Relaxed structures: Cmc21 BaMgF4(010) on Fm-3m MgO(100)

3 cells of BaMgF4(010) on 8 of MgO(100), with [001] along [011]; the film is strained by +2.7% and −4.0% in the plane and +0.7% along its normal. The learned potential PET-MAD placed the film on the substrate, for up to three pairs of terminations. DFT then relaxed up to 6 Å on each side of the interface, with the rest of the substrate held and the rest of the film rigid, and the same atoms of each slab alone.

The interface (18 Ba, 72 F, 90 Mg and 72 O atoms), relaxed in r2SCAN+rVV10:
252
Lattice="5.9181 0 0 0 11.8363 0 0 0 51.84" pbc="T T F"
Mg 2.956 0 6.549
Mg 5.915 0 6.549
O 1.477 1.479 6.533
O 4.436 1.479 6.533
Mg 2.956 2.959 6.549
Mg 5.915 2.959 6.549
O 1.477 4.438 6.533
O 4.436 4.438 6.533
Mg 2.956 5.918 6.549
Mg 5.915 5.918 6.549
O 1.477 7.397 6.533
O 4.436 7.397 6.533
Mg 2.956 8.877 6.549
Mg 5.915 8.877 6.549
O 1.477 10.357 6.533
O 4.436 10.357 6.533
Mg 1.477 1.479 8.637
Mg 4.436 1.479 8.637
Mg 1.477 4.439 8.637
Mg 4.436 4.439 8.637
Mg 1.477 7.397 8.637
Mg 4.436 7.397 8.637
Mg 1.477 10.357 8.637
Mg 4.436 10.357 8.637
O 2.956 0 8.655
O 5.915 0 8.655
O 2.956 2.959 8.655
O 5.915 2.959 8.655
O 2.956 5.918 8.655
O 5.915 5.918 8.655
O 2.956 8.877 8.655
O 5.915 8.877 8.655
Mg 2.957 0 10.731
Mg 5.916 0 10.731
O 1.478 1.479 10.749
O 4.437 1.479 10.749
Mg 2.957 2.959 10.731
Mg 5.916 2.959 10.731
O 1.478 4.438 10.749
O 4.437 4.438 10.749
Mg 2.957 5.918 10.731
Mg 5.916 5.918 10.731
O 1.478 7.397 10.749
O 4.437 7.397 10.749
Mg 2.957 8.877 10.731
Mg 5.916 8.877 10.731
O 1.478 10.356 10.749
O 4.437 10.356 10.749
O 0 0 12.831
O 2.959 0 12.831
Mg 1.48 1.48 12.831
Mg 4.439 1.48 12.831
O 0 2.959 12.831
O 2.959 2.959 12.831
Mg 1.48 4.439 12.831
Mg 4.439 4.439 12.831
O 0 5.918 12.831
O 2.959 5.918 12.831
Mg 1.48 7.398 12.831
Mg 4.439 7.398 12.831
O 0 8.877 12.831
O 2.959 8.877 12.831
Mg 1.48 10.357 12.831
Mg 4.439 10.357 12.831
Mg 0 0 14.924
Mg 2.959 0 14.924
O 1.48 1.48 14.924
O 4.439 1.48 14.924
Mg 0 2.959 14.924
Mg 2.959 2.959 14.924
O 1.48 4.439 14.924
O 4.439 4.439 14.924
Mg 0 5.918 14.924
Mg 2.959 5.918 14.924
O 1.48 7.398 14.924
O 4.439 7.398 14.924
Mg 0 8.877 14.924
Mg 2.959 8.877 14.924
O 1.48 10.357 14.924
O 4.439 10.357 14.924
O 0 0 17.016
O 2.959 0 17.016
Mg 1.48 1.48 17.016
Mg 4.439 1.48 17.016
O 0 2.959 17.016
O 2.959 2.959 17.016
Mg 1.48 4.439 17.016
Mg 4.439 4.439 17.016
O 0 5.918 17.016
O 2.959 5.918 17.016
Mg 1.48 7.398 17.016
Mg 4.439 7.398 17.016
O 0 8.877 17.016
O 2.959 8.877 17.016
Mg 1.48 10.357 17.016
Mg 4.439 10.357 17.016
Mg 2.964 0 19.088
Mg 5.916 0 19.087
O 1.48 1.495 19.098
O 4.44 1.493 19.098
Mg 2.964 2.979 19.119
Mg 5.915 2.979 19.12
O 1.48 4.449 19.148
O 4.44 4.449 19.139
Mg 2.962 5.918 19.15
Mg 5.916 5.918 19.148
O 1.48 7.387 19.148
O 4.44 7.387 19.14
Mg 2.964 8.857 19.12
Mg 5.915 8.857 19.121
O 1.48 10.341 19.099
O 4.44 10.343 19.099
O 2.97 0 21.123
O 5.914 0 21.125
Mg 1.482 1.505 21.155
Mg 4.442 1.494 21.181
O 2.976 2.964 21.232
O 5.905 2.963 21.238
O 2.976 8.873 21.233
O 5.905 8.873 21.239
Mg 1.482 10.331 21.156
Mg 4.442 10.342 21.182
Mg 1.479 4.443 21.292
Mg 4.44 4.44 21.292
O 2.977 5.918 21.309
O 5.901 5.918 21.313
Mg 1.48 7.394 21.293
Mg 4.44 7.396 21.293
Mg 0.052 0 23.1
Mg 2.919 0 23.108
O 1.492 1.427 23.201
O 1.491 10.409 23.203
O 4.436 1.387 23.331
Mg 2.931 2.888 23.342
Mg 2.931 8.948 23.346
O 4.436 10.45 23.333
Mg 0.038 2.884 23.389
O 1.486 4.39 23.373
O 1.486 7.446 23.373
Mg 0.038 8.951 23.39
Mg 0.036 5.918 23.466
Mg 2.918 5.918 23.477
O 4.427 4.364 23.553
O 4.427 7.471 23.553
F 0.078 2.27 25.43
F 0.077 9.558 25.431
F 0.066 5.916 25.508
F 2.847 5.914 25.629
F 2.925 2.094 25.698
F 2.923 9.731 25.692
Ba 4.492 11.831 25.973
Ba 4.424 4.011 26.381
Ba 4.422 7.817 26.384
Mg 1.379 9.834 26.849
F 1.336 11.831 26.758
Mg 1.378 1.993 26.851
Mg 1.396 5.914 26.908
F 1.39 3.956 27.216
F 1.393 7.872 27.216
F 5.57 1.869 27.903
F 5.573 9.957 27.904
F 5.642 5.914 28.013
F 2.731 5.913 28.398
F 2.596 9.933 28.45
F 2.592 1.894 28.453
F 4.312 3.919 29.311
F 4.311 7.907 29.312
Mg 4.376 1.934 29.444
Mg 4.377 9.893 29.444
F 4.3 11.832 29.396
Mg 4.39 5.913 29.487
Ba 1.612 3.928 30.258
Ba 1.611 7.897 30.257
Ba 1.613 11.831 30.294
F 5.902 1.966 30.628
F 5.902 5.912 30.628
F 5.902 9.857 30.628
F 3.216 1.969 31.022
F 3.216 5.914 31.022
F 3.216 9.86 31.022
F 0.259 3.938 32.561
F 0.259 7.883 32.561
F 0.259 11.829 32.561
F 2.945 3.938 32.957
F 2.945 7.883 32.957
F 2.945 11.829 32.957
Ba 4.583 1.966 33.279
Ba 4.583 5.911 33.279
Ba 4.583 9.857 33.279
Mg 1.418 3.939 34.138
Mg 1.418 7.884 34.138
Mg 1.418 11.83 34.138
F 1.355 1.966 34.276
F 1.355 5.911 34.276
F 1.355 9.857 34.276
F 5.537 3.941 35.047
F 5.537 7.887 35.047
F 5.537 11.832 35.047
F 2.578 3.94 35.704
F 2.578 7.885 35.704
F 2.578 11.831 35.704
F 4.315 1.968 36.477
F 4.315 5.913 36.477
F 4.315 9.859 36.477
Mg 4.377 3.941 36.615
Mg 4.377 7.886 36.615
Mg 4.377 11.832 36.615
Ba 1.623 1.968 37.471
Ba 1.623 5.914 37.471
Ba 1.623 9.859 37.471
F 5.902 3.939 37.797
F 5.902 7.885 37.797
F 5.902 11.83 37.797
F 3.216 3.942 38.19
F 3.216 7.887 38.19
F 3.216 11.832 38.19
F 0.259 1.965 39.73
F 0.259 5.911 39.73
F 0.259 9.856 39.73
F 2.945 1.965 40.126
F 2.945 5.91 40.126
F 2.945 9.856 40.126
Ba 4.583 3.939 40.447
Ba 4.583 7.884 40.447
Ba 4.583 11.829 40.447
Mg 1.42 1.965 41.304
Mg 1.42 5.911 41.304
Mg 1.42 9.856 41.304
F 1.355 3.938 41.464
F 1.355 7.883 41.464
F 1.355 11.829 41.464
F 5.564 1.966 42.263
F 5.564 5.912 42.263
F 5.564 9.857 42.263
F 2.65 1.963 42.817
F 2.65 5.909 42.817
F 2.65 9.854 42.817
F 4.344 3.939 43.707
F 4.344 7.884 43.707
F 4.344 11.829 43.707
Mg 4.411 1.966 43.905
Mg 4.411 5.912 43.905
Mg 4.411 9.857 43.905
Ba 1.639 3.938 44.472
Ba 1.639 7.884 44.472
Ba 1.639 11.829 44.472
F 0.087 1.965 44.977
F 0.087 5.911 44.977
F 0.087 9.856 44.977
F 3.092 1.968 45.346
F 3.092 5.913 45.346
F 3.092 9.859 45.346

The strained slab of Cmc21 BaMgF4(010) alone (18 Ba, 72 F and 18 Mg atoms), relaxed in r2SCAN+rVV10:
108
Lattice="5.9181 0 0 0 11.8363 0 0 0 33.6" pbc="T T F"
F 0.17 1.966 6.835
F 0.172 5.907 6.832
F 0.173 9.86 6.832
F 3.089 1.965 7.186
F 3.091 5.911 7.188
F 3.091 9.856 7.189
Ba 4.633 3.938 7.712
Ba 4.641 7.884 7.7
Ba 4.634 11.83 7.71
Mg 1.496 1.965 8.26
Mg 1.496 5.91 8.26
Mg 1.496 9.856 8.261
F 1.441 3.938 8.474
F 1.437 7.883 8.468
F 1.441 11.829 8.473
F 5.672 1.965 9.368
F 5.671 5.912 9.366
F 5.67 9.855 9.365
F 2.667 1.966 9.9
F 2.664 5.911 9.902
F 2.663 9.855 9.903
F 4.368 3.938 10.702
F 4.367 7.883 10.704
F 4.367 11.828 10.701
Mg 4.432 1.965 10.876
Mg 4.432 5.912 10.875
Mg 4.432 9.855 10.875
Ba 1.664 3.938 11.688
Ba 1.665 7.883 11.692
Ba 1.666 11.828 11.691
F 0.036 1.964 12.051
F 0.036 5.909 12.051
F 0.036 9.855 12.051
F 3.267 1.966 12.444
F 3.267 5.912 12.444
F 3.267 9.857 12.444
F 0.31 3.935 13.984
F 0.31 7.881 13.984
F 0.31 11.826 13.984
F 2.996 3.935 14.379
F 2.996 7.881 14.379
F 2.996 11.826 14.379
Ba 4.634 1.963 14.701
Ba 4.634 5.909 14.701
Ba 4.634 9.854 14.701
Mg 1.47 3.936 15.56
Mg 1.47 7.882 15.56
Mg 1.47 11.827 15.56
F 1.407 1.963 15.698
F 1.407 5.909 15.698
F 1.407 9.854 15.698
F 5.589 3.939 16.47
F 5.589 7.884 16.47
F 5.589 11.83 16.47
F 2.63 3.937 17.127
F 2.63 7.883 17.127
F 2.63 11.828 17.127
F 4.367 1.965 17.9
F 4.367 5.911 17.9
F 4.367 9.856 17.9
Mg 4.428 3.939 18.038
Mg 4.428 7.884 18.038
Mg 4.428 11.829 18.038
Ba 1.674 1.966 18.894
Ba 1.674 5.911 18.894
Ba 1.674 9.857 18.894
F 0.036 3.937 19.22
F 0.036 7.882 19.22
F 0.036 11.828 19.22
F 3.267 3.939 19.613
F 3.267 7.884 19.613
F 3.267 11.83 19.613
F 0.31 1.963 21.153
F 0.31 5.908 21.153
F 0.31 9.854 21.153
F 2.996 1.963 21.548
F 2.996 5.908 21.548
F 2.996 9.853 21.548
Ba 4.634 3.936 21.87
Ba 4.634 7.882 21.87
Ba 4.634 11.827 21.87
Mg 1.472 1.963 22.727
Mg 1.472 5.908 22.727
Mg 1.472 9.854 22.727
F 1.407 3.935 22.886
F 1.407 7.881 22.886
F 1.407 11.826 22.886
F 5.616 1.964 23.686
F 5.616 5.909 23.686
F 5.616 9.854 23.686
F 2.702 1.961 24.239
F 2.702 5.906 24.239
F 2.702 9.852 24.239
F 4.395 3.936 25.13
F 4.395 7.882 25.13
F 4.395 11.827 25.13
Mg 4.463 1.964 25.328
Mg 4.463 5.909 25.328
Mg 4.463 9.854 25.328
Ba 1.69 3.936 25.895
Ba 1.69 7.881 25.895
Ba 1.69 11.827 25.895
F 0.138 1.963 26.4
F 0.138 5.908 26.4
F 0.138 9.854 26.4
F 3.144 1.965 26.769
F 3.144 5.911 26.769
F 3.144 9.856 26.769
